Relaxed point defects in NiIr2 (Immm)

Each is one defect in a periodic cell, named by the atoms that it adds and removes. Nearby atoms may have rearranged, and its site needn't be the most stable one. Unless it was free, the lattice is the bulk crystal's, which may come from another functional.

Ge in place of one Ir atom (GeIr37Ni19), relaxed in r2SCAN:
57
Lattice="-5.4058 0 7.8487 -6.7572 -5.5307 -3.9243 -1.3514 -9.2178 3.9243" pbc="T T T"
Ir -6.757 -9.208 -1.296
Ge -6.758 -5.53 -1.294
Ni -8.11 -11.065 0.002
Ni -8.133 -7.384 0.007
Ni -5.385 -7.384 0.005
Ni -5.384 -3.685 0.003
Ni -2.698 -3.687 -0.003
Ir -6.76 -5.532 1.248
Ir -6.767 -12.904 1.308
Ir -9.468 -9.231 1.299
Ir -6.757 -9.224 1.298
Ir -4.05 -9.221 1.301
Ir -9.457 -5.53 1.297
Ir -4.058 -5.534 1.293
Ir -4.049 -1.843 1.301
Ir -1.34 -1.841 1.31
Ir -8.108 -11.07 2.631
Ir -5.397 -11.064 2.641
Ir -10.812 -7.371 2.623
Ir -8.11 -7.383 2.623
Ir -5.408 -7.381 2.625
Ir -2.699 -7.374 2.622
Ir -5.408 -3.688 2.621
Ir -2.71 -3.69 2.638
Ni -9.486 -12.899 3.929
Ni -9.457 -9.224 3.919
Ni -6.755 -9.222 3.922
Ni -4.04 -9.216 3.941
Ni -9.464 -5.53 3.933
Ni -6.765 -5.531 3.918
Ni -4.068 -5.533 3.915
Ni -4.059 -1.843 3.926
Ir -8.113 -11.069 5.219
Ir -10.813 -11.05 5.225
Ir -10.816 -7.368 5.234
Ir -8.117 -7.375 5.217
Ir -5.401 -7.372 5.216
Ir -2.695 -7.377 5.232
Ir -8.11 -3.686 5.219
Ir -5.403 -3.684 5.215
Ir -12.164 -12.904 6.549
Ir -9.464 -12.9 6.55
Ir -6.764 -9.215 6.545
Ir -6.749 -5.529 6.547
Ir -6.753 -1.839 6.545
Ir -9.445 -9.218 6.563
Ir -4.075 -9.218 6.557
Ir -9.439 -5.526 6.557
Ir -4.068 -5.529 6.559
Ni -10.81 -11.054 7.845
Ni -8.103 -11.065 7.844
Ni -8.097 -7.373 7.849
Ni -5.415 -7.37 7.85
Ni -5.408 -3.673 7.853
Ir -6.755 -9.218 9.143
Ir -6.757 -5.524 9.147
Ni -6.752 -9.216 11.749
